Relaxed structures: CrNb on amorphous HfO2

The learned potential PET-MAD made the oxide and the electrode by melting and quenching. DFT then relaxed the atoms toward forces of 0.1 eV/Å.

A periodic stack of oxide and electrode (Cr41Hf42Nb40O84), relaxed in r2SCAN:
207
Lattice="10.5 0 0 0 10.5 0 0 0 25.9479" pbc="T T T"
Hf 4.989 10.175 0.139
O 8.38 5.27 0.185
Hf 1.746 1.307 0.676
Hf 8.143 1.103 0.775
Hf 0.342 8.517 0.765
O 10.223 1.961 0.851
O 6.168 2.233 0.899
O 7.508 7.446 1.498
O 9.278 9.801 1.512
O 1.527 9.994 1.561
O 6.637 10.339 1.622
O 10.383 4.564 1.664
O 2.712 5.073 1.711
O 1.929 7.534 1.665
O 4.23 9.477 1.919
O 6.588 4.658 1.962
Hf 8.408 5.591 2.224
O 10.029 7.183 2.232
O 8.241 2.439 2.316
O 1.696 2.075 2.6
Hf 1.246 5.854 2.738
Hf 10.206 2.847 2.896
Hf 6.057 2.893 2.934
Hf 8.434 8.567 2.948
Hf 2.618 8.88 3.024
O 4.382 1.5 3.142
Hf 5.548 10.283 3.404
O 9.177 4.491 3.733
O 4.503 3.965 3.874
O 7.98 6.723 3.914
O 1.285 4.165 4.016
O 6.649 1.371 4.216
Hf 2.975 2.718 4.161
O 1.943 7.167 4.183
O 9.644 1.566 4.343
O 7.167 9.331 4.258
O 4.265 8.988 4.421
O 1.563 9.834 4.484
O 6.869 3.893 4.822
O 9.668 8.909 4.85
Hf 8.297 5.349 5.385
Hf 0.364 0.531 5.541
Hf 7.888 2.151 5.622
O 1.529 2.161 5.704
O 10.367 6.077 5.737
Hf 0.828 7.971 5.749
O 4.182 2.137 5.911
Hf 5.023 4.251 5.959
O 5.46 6.203 6.05
O 9.366 3.57 6.099
O 2.95 4.329 6.085
Hf 0.895 4.272 6.209
Hf 4.522 7.94 6.183
Hf 8.117 9.034 6.28
O 8.889 0.517 6.534
O 6.146 9.001 6.573
O 8.02 7.002 6.678
O 2.61 7.985 6.812
O 0.808 9.783 7.106
Cr 5.511 1.707 7.178
Nb 2.795 2.424 7.629
Nb 9.721 6.419 7.887
Cr 8.873 3.893 7.956
Nb 6.614 6.14 8.14
Cr 6.665 3.529 8.296
Nb 2.833 9.81 8.283
Nb 7.907 1.071 8.474
Nb 2.052 6.755 8.537
Nb 5.819 9.537 8.535
Nb 10.37 8.792 8.711
Cr 4.917 1.417 9.085
Nb 0.231 1.068 9.313
Nb 0.891 3.965 9.359
Nb 4.04 4.03 9.451
Nb 4.312 7.405 9.608
Cr 8.877 2.98 9.941
Cr 2.486 1.532 10.045
Cr 8.628 5.286 10.004
Cr 8.304 9.749 9.976
Cr 8.353 7.536 10.234
Cr 0.07 6.846 10.528
Cr 6.5 2.751 10.627
Nb 6.092 5.441 10.651
Nb 1.911 8.881 10.697
Cr 4.142 10.014 10.712
Cr 6.179 8.443 10.875
Cr 6.367 0.354 10.97
Nb 2.544 5.99 11.311
Cr 10.18 9.692 11.421
Cr 8.506 1.184 11.458
Cr 4.39 1.956 11.499
Cr 0.259 1.907 11.661
Cr 2.453 3.351 11.737
Nb 0.048 4.595 11.87
Cr 2.284 0.705 12.245
Cr 8.066 3.732 12.164
Nb 7.961 6.519 12.446
Nb 4.912 4.413 12.728
Cr 4.71 10.267 12.738
Nb 5.1 7.447 12.936
Nb 7.782 9.758 13.048
Nb 10.358 7.587 13.052
Nb 2.444 8.415 13.373
Cr 0.077 0.081 13.451
Nb 6.354 1.913 13.493
Cr 3.642 2.38 13.72
Cr 1.223 2.608 13.773
Nb 9.064 2.403 14.041
Nb 2.372 5.312 14.049
Cr 10.004 5.078 14.142
Nb 7.271 4.828 14.389
Nb 2.672 0.22 14.912
Nb 5.306 9.402 14.999
Nb 7.41 7.929 15.138
Cr 4.912 4.045 15.272
Cr 4.782 6.327 15.268
Cr 0.21 9.065 15.281
Cr 9.289 6.544 15.593
Cr 2.772 3.057 15.679
Cr 3.062 7.976 15.686
Nb 0.234 1.271 15.844
Cr 0.945 6.931 15.789
Cr 0.487 4.13 15.947
Cr 7.981 0.162 15.965
Nb 5.288 1.426 16.205
Cr 7.112 2.908 16.179
Cr 8.882 4.027 16.442
Nb 2.767 5.545 16.895
Nb 6.996 5.809 17.003
Cr 4.046 9.934 17.29
Nb 9.206 8.428 17.384
Nb 2.664 1.508 17.472
Cr 6.838 9.658 17.481
Nb 1.771 9.117 17.586
Cr 8.27 1.678 17.703
Nb 4.96 3.939 17.75
Nb 5.029 7.833 17.67
Cr 10.005 0.258 18.023
Nb 0.29 2.988 18.135
Nb 10.326 5.913 18.113
O 6.255 5.128 18.817
Hf 5.49 1.131 19.193
O 2.197 2.422 19.255
O 9.144 7.647 19.37
O 7.446 2.027 19.494
Hf 7.737 4.122 19.744
O 9.749 4.248 19.725
O 6.627 9.986 19.69
O 4.982 3.007 19.828
O 5.182 7.689 19.776
O 2.042 8.989 19.87
O 10.228 10.172 19.93
Hf 1.57 0.599 20.036
O 0.809 6.463 19.997
Hf 7.26 7.926 20.116
Hf 8.444 0.522 20.561
O 3.854 0.658 20.584
O 2.913 4.716 20.613
Hf 0.208 8.278 20.584
Hf 4.068 9.048 20.694
Hf 0.903 4.619 20.788
O 7.574 6.046 20.885
Hf 3.48 2.752 21.155
O 1.383 2.684 21.476
O 8.277 9.136 21.493
O 7.818 3.687 21.786
O 1.446 10.417 22.034
O 7.094 0.96 22.124
O 9.605 1.3 22.061
O 5.24 6.25 22.3
O 3.168 7.918 22.267
O 5.357 9.171 22.327
Hf 3.321 5.708 22.358
O 1.211 5.474 22.585
O 0.41 8.113 22.55
Hf 7.069 5.393 22.737
O 4.005 3.853 22.792
Hf 0.914 1.607 23.133
O 3.078 1.613 23.091
Hf 7.096 9.793 23.297
Hf 8.157 2.263 23.357
O 7.166 7.645 23.362
Hf 2.048 9.226 23.639
O 8.822 5.702 23.688
O 10.091 3.011 23.799
Hf 4.995 7.649 23.832
O 6.404 3.405 23.857
Hf 0.037 6.683 23.906
Hf 4.506 2.3 24.287
O 5.685 0.682 24.392
O 3.444 6.228 24.361
O 8.265 0.445 24.596
O 1.185 0.31 24.747
O 3.776 9.118 24.728
O 6.135 5.9 24.841
O 1.329 8.018 24.986
O 6.231 8.744 25.23
O 0.758 5.463 25.312
O 9.442 7.909 25.253
Hf 7.637 7.162 25.434
O 8.215 2.86 25.466
O 1.692 3.122 25.513
O 4.45 3.851 25.633
Hf 10.076 3.808 25.673
Hf 2.736 4.888 25.751
O 3.639 1.214 25.931
Hf 6.545 4.067 25.905

A periodic stack of oxide and electrode (Cr41Hf42Nb40O84), relaxed in r2SCAN:
207
Lattice="10.5 0 0 0 10.5 0 0 0 26.4597" pbc="T T T"
Hf 2.432 1.528 0.138
Hf 2.311 7.265 0.1
O 2.729 3.541 0.163
O 9.187 10.306 0.202
O 7.912 3.206 0.251
O 4.08 8.201 0.369
Hf 5.966 2.667 0.539
O 3.692 5.806 0.695
Hf 4.904 10.01 0.755
Hf 5.458 6.696 0.862
O 6.57 8.752 1.109
O 4.237 1.529 1.227
O 9.54 5.082 1.215
O 1.468 8.732 1.318
Hf 9.633 3.13 1.539
O 7.217 5.936 1.604
O 1.454 5.975 1.557
O 1.706 0.722 1.803
O 9.327 7.907 1.887
O 5.254 4 2.036
Hf 10.115 9.822 1.976
Hf 2.809 4.498 2.125
O 6.524 1.466 2.247
O 0.99 3.42 2.375
O 9.733 1.355 2.575
O 4.33 9.877 2.627
Hf 10.28 6.27 2.8
O 5.481 7.059 2.936
Hf 7.474 7.98 2.857
O 8.32 9.854 3.115
O 8.238 3.359 3.176
Hf 2.375 9.276 3.203
Hf 6.73 4.711 3.338
Hf 4.729 1.476 3.379
O 3.176 2.873 3.534
O 0.993 7.619 3.621
Hf 7.945 1.299 3.735
Hf 1.386 1.735 3.661
O 3.178 5.37 3.924
O 8.334 6.344 3.859
O 0.649 10.161 3.89
O 3.067 0.533 4.373
O 5.691 3.177 4.396
O 0.294 5.327 4.541
O 3.171 8.111 4.571
O 6.144 0.634 4.655
O 6.821 8.245 4.789
Hf 4.95 7.429 5.038
O 0.323 2.442 5.116
O 6.034 5.558 5.073
Hf 1.841 6.541 5.232
Hf 4.225 4.164 5.372
O 8.688 0.632 5.636
O 8.565 4.713 6.081
Hf 7.781 6.603 6.059
Hf 6.953 9.943 6.112
Hf 10.464 3.99 6.222
O 3.788 6.146 6.166
O 4.893 9.213 6.247
O 3.737 2.452 6.34
Hf 10.369 9.741 6.291
O 0.896 7.936 6.361
O 8.595 8.504 6.446
O 1.654 0.272 6.535
Hf 3.661 0.374 6.584
O 1.618 5.005 6.688
O 6.052 7.093 7.149
Nb 8.873 1.322 7.843
Nb 7.918 4.047 7.955
Nb 4.373 5.867 8.164
Cr 1.048 7.815 8.25
Nb 1.247 1.034 8.404
Nb 3.759 2.991 8.396
Nb 5.209 8.679 8.455
Cr 1.886 4.787 8.577
Nb 8.232 8.963 8.592
Nb 6.3 0.935 8.681
Cr 6.985 6.217 8.695
Cr 2.573 9.138 9.05
Cr 10.473 9.518 9.206
Nb 9.915 6.475 9.362
Nb 10.347 3.303 9.517
Cr 3.83 0.529 9.569
Cr 5.857 4.154 9.578
Cr 2.633 6.603 9.724
Cr 7.557 2.573 10.193
Cr 8.348 5.015 10.464
Cr 7.215 7.238 10.584
Nb 9.216 0.846 10.669
Cr 3.723 4.579 10.716
Cr 5.028 2.312 10.797
Cr 5.189 6.702 10.849
Nb 6.274 9.941 10.848
Cr 3.663 8.777 10.911
Cr 2.632 2.64 11.008
Nb 1.735 0.271 11.12
Nb 1.028 8.013 11.309
Nb 0.938 4.921 11.415
Nb 8.945 8.704 11.471
Cr 6.445 4.661 11.686
Cr 9.057 3.448 11.918
Cr 4.242 0.572 12.216
Cr 9.397 6.146 12.34
Nb 3.13 6.519 12.481
Nb 6.968 1.787 12.583
Cr 0.537 2.386 12.612
Cr 10.412 0.018 12.998
Nb 5.105 8.557 12.969
Nb 4.651 3.088 13.252
Nb 7.393 7.203 13.394
Cr 2.537 1.429 13.557
Nb 2.447 9.12 13.627
Cr 0.892 6.602 13.774
Nb 2.28 4.173 13.905
Cr 9.994 8.496 13.904
Cr 9.293 1.954 13.978
Nb 7.661 4.272 14.01
Cr 10.282 4.28 14.009
Nb 7.668 9.986 13.983
Nb 5.144 5.674 14.217
Nb 5.155 0.561 14.83
Cr 1.043 0.329 14.89
Cr 9.414 6.261 14.966
Cr 2.973 6.887 15.169
Cr 7.632 1.727 15.427
Cr 5.683 3.574 15.729
Nb 5.422 8.346 15.655
Cr 9.566 0.044 15.925
Cr 7.247 6.01 15.901
Cr 0.638 8.198 15.941
Cr 8.291 8.304 15.93
Nb 0.681 2.541 15.987
Nb 3.335 1.842 16.096
Cr 3.091 9.56 16.1
Nb 0.813 5.366 16.424
Nb 3.44 4.647 16.499
Nb 8.743 3.631 16.604
Cr 7.194 10.111 16.763
Cr 5.193 6.32 16.977
Nb 6.109 1.844 17.387
Nb 2.62 7.555 17.404
Cr 9.697 9.076 17.507
Nb 1.409 0.06 17.578
Nb 9.199 6.389 17.813
Cr 6.933 7.467 17.838
Nb 4.817 10.002 17.894
Nb 6.541 4.592 17.991
Nb 8.885 1.137 18.104
O 2.042 0.616 19.466
O 6.769 7.877 19.747
O 9.586 6.619 19.803
Hf 0.658 2.095 19.887
O 6.555 4.319 19.97
O 4.809 10.011 20.082
O 9.32 1.665 20.463
O 1.172 3.935 20.462
Hf 7.541 6.126 20.49
Hf 3.341 0.541 21.039
O 4.004 2.557 21.021
Hf 0.396 5.747 21.129
Hf 6.356 9.151 21.2
O 8.403 9.792 21.464
Hf 5.627 3.726 21.637
O 8.996 5.083 21.578
O 1.618 1.671 21.736
O 2.474 5.785 21.773
O 6.062 5.656 21.953
O 2.554 9.23 22.035
Hf 8.301 1.15 22.218
Hf 2.39 3.512 22.22
O 6.288 0.562 22.256
O 0.371 7.366 22.313
O 7.658 7.595 22.25
O 4.982 8.041 22.251
O 7.284 2.965 22.461
Hf 3.12 7.366 22.794
Hf 9.452 8.591 22.825
O 0.547 4.42 23.015
O 3.793 0.651 23.107
O 4.208 4.074 23.076
Hf 8.841 4.172 23.28
O 0.097 10.226 23.396
O 9.514 2.277 23.588
Hf 6.262 6.93 23.653
Hf 2.194 10.124 23.891
O 7.355 5.211 24.142
O 8.071 0.24 24.2
Hf 5.489 0.636 24.209
O 2.285 2.9 24.238
O 4.403 6.385 24.242
O 6.004 9.111 24.446
O 2.351 8.253 24.554
O 8.978 8.173 24.677
Hf 9.871 0.88 25.028
O 5.106 2.537 25.12
Hf 0.939 4.126 25.079
Hf 4.046 4.451 25.058
O 9.587 4.872 25.076
O 2.104 5.676 25.156
O 1.219 0.306 25.529
O 3.706 0.146 25.571
Hf 7.606 9.173 25.718
O 6.866 7.084 25.751
O 6.357 0.551 26.178
O 5.783 4.755 26.159
Hf 7.922 5.258 26.191
O 0.164 2.495 26.259

A periodic stack of oxide and electrode (Cr41Hf42Nb40O84), relaxed in r2SCAN:
207
Lattice="10.5 0 0 0 10.5 0 0 0 26.422" pbc="T T T"
Hf 1.085 0.154 0.139
O 2.869 1.159 0.086
Hf 1.003 3.655 0.104
O 4.755 9.262 0.075
O 9.601 7.654 0.209
O 7.413 9.101 0.216
O 9.595 0.767 0.372
Hf 4.609 5.36 0.473
O 3.22 6.958 0.584
Hf 8.038 3.514 0.679
O 8.348 5.469 0.804
O 5.53 1.295 1.127
Hf 1.098 7.301 1.104
Hf 7.764 7.359 1.249
O 5.764 6.88 1.374
Hf 3.734 2.485 1.452
O 10.011 3.201 1.568
O 1.892 3.096 2.048
Hf 4.366 8.292 2.018
O 2.474 8.894 2.04
O 0.959 0.501 2.128
O 7.681 2.362 2.243
O 4.443 4.356 2.212
Hf 9.529 1.223 2.478
O 0.124 8.363 2.539
O 0.889 5.843 2.577
O 7.974 10.451 2.916
O 5.262 9.724 3.029
Hf 6.217 1.128 3.07
O 8.284 7.621 3.148
O 4.329 2.057 3.312
Hf 0.982 3.874 3.685
O 6.662 4.875 3.715
Hf 1.415 9.583 3.656
Hf 10.149 6.928 3.926
O 4.029 7.614 3.945
O 9.606 2.517 4.141
Hf 4.855 4.016 4.22
O 10.144 10.483 4.299
O 2.64 4.775 4.461
O 9.867 5 4.47
O 6.449 2.617 4.568
Hf 8.06 3.991 4.743
O 1.425 7.702 4.721
Hf 8.111 9.308 4.65
O 2.953 10.267 4.828
O 6.436 0.158 4.999
Hf 4.822 9.26 5.133
O 1.42 2.37 5.187
Hf 3.034 6.566 5.396
O 6.578 8.107 5.364
O 9.371 7.937 5.506
O 4.811 5.484 5.673
Hf 10.03 1.428 5.938
O 4.332 2.657 6.005
Hf 2.795 1.303 6.302
O 7.58 5.122 6.316
Hf 6.066 1.671 6.394
O 8.138 2.487 6.447
O 8.679 10.338 6.443
O 4.202 7.846 6.545
O 4.652 0.13 6.746
Hf 6.234 6.582 6.688
O 1.019 0.316 6.786
Nb 9.531 8.533 7.468
Nb 8.132 4.044 8.184
Nb 8.097 0.635 8.459
Cr 3.856 7.846 8.526
Cr 5.469 10.048 8.482
Nb 0.792 0.532 8.839
Nb 0.549 6.257 8.855
Cr 6.778 8.388 8.947
Cr 8.619 6.822 9.06
Cr 1.523 8.586 9.094
Nb 10.324 2.92 9.267
Nb 5.423 2.299 9.467
Nb 2.697 2.433 9.801
Nb 3.576 5.476 9.815
Nb 6.322 5.477 9.812
Nb 9.358 9.159 9.984
Nb 3.629 10.139 10.068
Cr 7.582 2.761 10.264
Cr 5.01 7.995 10.374
Cr 6.855 10.315 10.527
Cr 1.369 4.914 10.652
Cr 2.332 7.621 10.819
Nb 9.212 4.907 10.903
Cr 9.291 1.044 11.097
Cr 5.027 3.615 11.333
Cr 0.118 7.214 11.289
Nb 7.62 7.27 11.489
Nb 1.155 10.05 11.632
Nb 0.8 2.455 11.986
Cr 2.864 4.106 12.15
Nb 3.689 1.364 12.236
Nb 6.672 1.498 12.433
Cr 8.904 2.765 12.56
Nb 4.859 6.221 12.634
Nb 7.113 4.601 12.745
Cr 2.297 6.294 12.727
Nb 5.818 9.239 12.671
Nb 8.712 9.346 12.681
Nb 3.412 8.89 13.042
Cr 0.544 5.114 13.144
Cr 4.67 3.377 13.705
Cr 9.238 6.351 13.688
Nb 0.778 8.157 13.776
Cr 1.859 0.277 14.297
Nb 9.735 0.711 14.289
Nb 2.061 2.655 14.45
Nb 7.129 7.279 14.485
Cr 2.85 4.924 14.673
Nb 4.473 0.641 14.831
Nb 6.799 2.605 14.925
Nb 9.903 3.768 14.854
Cr 5.374 5.211 15.052
Cr 3.254 7.017 15.068
Nb 7.087 10.288 15.118
Cr 9.264 8.546 15.427
Cr 7.71 4.811 15.536
Cr 4.947 8.077 15.527
Cr 2.687 9.201 15.774
Nb 0.827 6.29 15.949
Cr 4.275 3.154 15.977
Cr 0.635 9.568 16.246
Cr 8.789 6.382 16.527
Cr 0.263 1.69 16.556
Cr 8.519 2.272 16.607
Cr 2.573 1.266 16.698
Cr 1.772 3.805 16.933
Cr 6.134 3.954 17.243
Cr 9.069 10.327 17.202
Nb 3.919 5.689 17.349
Cr 6.485 6.173 17.267
Nb 6.965 8.666 17.275
Cr 4.355 10.073 17.395
Nb 6.474 1.255 17.749
Nb 9.707 4.237 17.825
Nb 2.372 7.932 17.966
Nb 9.8 7.8 18.052
Cr 1.768 10.451 18.076
Nb 3.974 2.98 18.467
Cr 4.828 8.157 18.483
Cr 1.083 2.658 18.655
Nb 9.39 1.24 19.017
O 3.697 5.01 19.534
O 1.189 7.263 19.556
O 0.986 0.739 19.676
O 7.325 1.221 19.708
Hf 1.666 5.211 19.708
Hf 7.674 9.524 20.035
O 9.044 7.918 20.164
Hf 5.525 5.689 20.278
Hf 0.492 9.213 20.293
O 4.833 7.83 20.399
O 4.025 2.549 20.478
O 1.314 3.201 20.531
O 6.432 3.845 20.672
O 9.346 10.424 20.709
Hf 2.46 1.405 21.011
Hf 5.789 1.732 21.014
O 9.662 4.85 21.021
O 6.1 10.095 21.241
O 2.237 9.698 21.513
O 7.248 6.099 21.604
O 1.925 5.292 21.82
Hf 4.363 9.265 21.82
Hf 9.229 6.87 21.993
O 0.325 8.108 21.959
Hf 7.902 4.036 22.089
O 4.135 0.814 22.187
O 4.723 5.828 22.242
Hf 0.514 3.802 22.449
O 6.73 2.333 22.711
O 1.703 1.974 22.762
O 9.372 2.607 22.955
O 7.859 8.079 22.989
O 9.365 5.237 23.333
Hf 3.111 5.325 23.44
Hf 6.286 6.693 23.456
O 5.007 8.429 23.542
Hf 1.13 8.799 23.634
O 6.84 4.688 23.722
O 4.019 3.395 23.83
O 2.431 7.258 23.811
O 1.452 4.31 24.174
O 10.1 7.462 24.17
O 2.785 9.994 24.207
Hf 3.008 1.542 24.325
O 7.739 0.031 24.499
Hf 5.905 3.052 24.451
O 10.284 10.126 24.5
Hf 9.258 1.519 24.723
O 4.999 1.197 24.797
O 4.619 6.239 24.911
Hf 8.586 8.753 24.887
O 7.553 6.891 25.175
Hf 3.645 8.178 25.226
O 0.91 1.869 25.311
Hf 9.428 5.824 25.323
O 7.45 2.107 25.65
O 9.475 3.668 25.566
O 1.58 8.711 25.944
Hf 6.235 0.188 26.027
O 6.047 4.064 26.309
O 0.698 5.628 26.335
O 3.141 3.943 26.403

A periodic stack of oxide and electrode (Cr41Hf42Nb40O84), relaxed in r2SCAN:
207
Lattice="10.5 0 0 0 10.5 0 0 0 25.7437" pbc="T T T"
Hf 5.671 1.407 0.065
Hf 0.765 6.7 0.115
Hf 8.401 4.481 0.208
Hf 3.383 9.062 0.211
Hf 8.461 9.541 0.316
Hf 6.096 7.037 0.527
O 9.993 8.213 0.625
O 2.225 0.337 0.666
O 4.832 5.158 0.905
O 7.413 0.74 1.207
O 4.698 10.42 1.193
O 2.184 5.622 1.296
O 10.198 5.234 1.367
O 1.973 8.095 1.45
O 7.562 5.951 1.474
O 4.434 7.828 1.538
O 6.998 8.651 1.505
O 2.913 3.155 1.61
O 0.29 2.38 1.676
O 9.779 10.424 1.839
O 5.235 2.26 1.905
O 8.241 3.521 2.085
Hf 1.171 4.113 2.421
Hf 3.215 1.099 2.456
Hf 8.853 1.613 2.585
Hf 0.435 8.84 2.613
Hf 4.587 4.024 2.679
Hf 6.168 10.038 2.802
Hf 3.21 6.881 2.902
Hf 8.73 5.563 3.047
O 9.518 7.407 3.116
O 1.874 10.255 3.207
O 5.111 5.888 3.397
O 2.756 4.836 3.66
O 4.503 0.222 3.79
O 7.556 0.636 3.795
O 1.504 7.337 3.845
O 10.222 4.387 3.872
O 2.261 2.191 3.985
O 5.999 8.638 4.191
O 9.925 1.586 4.389
O 4.85 3.324 4.568
O 7.727 6.376 4.589
O 10.366 9.446 4.573
O 3.755 7.593 4.871
Hf 1.231 0.475 5.053
Hf 9.153 7.891 5.105
Hf 5.697 6.647 5.187
Hf 2.932 3.482 5.561
Hf 4.76 9.642 5.647
O 8.028 2.823 5.748
Hf 10.178 3.252 5.685
Hf 2.001 6.59 5.807
O 7.913 9.225 5.823
Hf 8.309 0.703 5.872
O 10.445 6.763 6.048
O 2.895 10.332 6.025
O 1.23 4.584 6.121
O 6.091 0.751 6.157
Hf 6.032 2.982 6.282
O 6.217 5.027 6.291
O 1.323 2.136 6.356
O 3.566 5.39 6.394
O 5.688 8.06 6.766
O 4.042 2.544 6.927
Cr 8.657 2.906 7.796
Nb 7.661 8.617 7.764
Nb 9.75 6.727 7.979
Nb 0.146 1.022 8.089
Nb 3.211 0.422 8.178
Nb 0.929 4.056 8.32
Nb 6.718 5.07 8.309
Nb 6.101 0.556 8.35
Cr 3.423 5.835 8.354
Nb 2.106 8.101 8.656
Nb 5.023 7.648 8.822
Cr 8.373 0.439 8.878
Nb 4.265 3.095 8.952
Cr 9.122 4.69 9.281
Cr 6.757 2.767 9.449
Cr 7.383 6.867 9.718
Nb 9.821 8.888 9.665
Cr 9.373 2.378 9.81
Cr 0.842 6.369 9.9
Cr 1.96 10.227 10.006
Nb 1.799 2.22 10.337
Cr 5.109 5.036 10.324
Cr 2.594 4.724 10.367
Nb 6.83 9.267 10.593
Cr 3.186 7.005 10.73
Nb 4.559 0.897 10.752
Cr 4.026 9.052 10.843
Cr 10.25 0.267 11.003
Cr 0.124 4.403 10.994
Nb 7.707 4.274 11.356
Nb 7.408 1.317 11.583
Nb 9.235 6.613 11.554
Cr 4.263 3.089 11.822
Nb 5.89 6.878 11.859
Nb 1.168 8.622 11.869
Nb 10.142 2.309 12.317
Cr 1.42 6.138 12.325
Cr 3.774 5.145 12.435
Nb 8.584 8.93 12.569
Cr 1.806 3.79 12.696
Nb 2.589 0.906 12.783
Cr 5.946 4.187 13.103
Cr 3.667 7.501 13.076
Cr 4.602 9.499 13.141
Cr 10.11 4.781 13.5
Nb 0.33 0.329 13.938
Nb 5.564 1.398 13.886
Nb 8.195 2.931 14.13
Cr 6.28 8.241 14.076
Nb 7.659 5.866 14.163
Nb 10.225 7.589 14.199
Cr 4.897 5.868 14.426
Cr 2.212 8.605 14.454
Nb 8.104 10.449 14.545
Nb 3.648 3.158 14.6
Nb 2.123 5.612 14.817
Cr 3.256 0.109 15.074
Cr 0.623 3.087 15.169
Cr 4.119 7.782 15.519
Cr 5.763 9.785 15.646
Cr 10.009 5.698 15.7
Nb 6.121 3.966 15.95
Cr 8.119 8.002 15.987
Nb 0.322 9.635 16.141
Cr 7.194 1.616 16.17
Cr 9.646 1.534 16.317
Cr 1.776 1.4 16.398
Cr 8.877 3.947 16.424
Cr 6.101 6.734 16.377
Cr 1.62 7.301 16.456
Cr 2.615 3.402 16.826
Nb 4.882 1.247 17.039
Nb 3.939 5.646 17.083
Cr 9.966 7.496 17.288
Nb 3.15 9.378 17.268
Nb 8.207 10.15 17.5
Nb 8.041 5.838 17.734
Nb 0.885 4.797 17.803
Nb 5.847 8.611 17.853
Cr 0.046 2.461 18.113
Nb 7.806 2.675 18.258
Hf 0.495 9.722 18.974
O 4.637 1.185 19.208
Hf 2.611 1.837 19.211
O 10.482 7.75 19.152
O 2.561 9.969 19.236
O 9.009 10.005 19.485
O 9.433 3.168 19.611
O 0.69 1.287 19.848
O 1.251 5.291 19.841
O 7.208 1.515 20.022
O 3.611 3.486 20.002
O 6.544 4.058 19.991
O 6.026 8.672 19.997
O 8.387 6.026 20.057
Hf 4.278 9.9 20.305
Hf 5.429 2.48 20.59
Hf 6.322 6.659 20.609
Hf 7.491 10.163 20.719
O 4.492 6.105 20.807
Hf 10.415 6.673 20.812
Hf 8.356 4.05 20.971
Hf 2.813 5.033 21.066
O 0.791 9.307 21.192
O 3.166 1.094 21.3
O 5.713 0.254 21.698
Hf 0.223 0.692 21.737
O 1.764 6.763 21.886
O 9.86 4.986 22.044
O 3.857 8.908 22.143
O 8.761 0.253 22.209
O 6.835 8.143 22.245
O 6.987 5.509 22.281
O 4.771 2.945 22.41
O 2.082 3.659 22.392
O 9.632 7.627 22.412
O 7.411 2.947 22.479
O 10.091 2.372 22.656
Hf 1.982 8.596 22.673
Hf 3.186 1.812 23.218
O 1.543 0.342 23.271
Hf 8.165 6.829 23.42
Hf 5.635 9.422 23.39
Hf 0.407 4.103 23.548
Hf 5.929 4.128 23.659
Hf 8.411 1.717 23.774
O 4.301 5.222 23.928
O 4.244 0.29 24.307
O 6.911 0.26 24.409
O 1.63 5.344 24.598
O 1.95 8.171 24.639
O 1.845 2.699 24.712
O 9.583 5.779 24.659
O 6.96 5.537 24.84
O 7.574 8.103 24.849
O 4.912 8.198 24.84
O 9.6 0.41 24.929
O 4.494 2.822 24.887
O 9.673 3.089 24.978
O 7.098 2.918 25.082
Hf 3.296 4.452 25.451
Hf 0.68 1.397 25.723
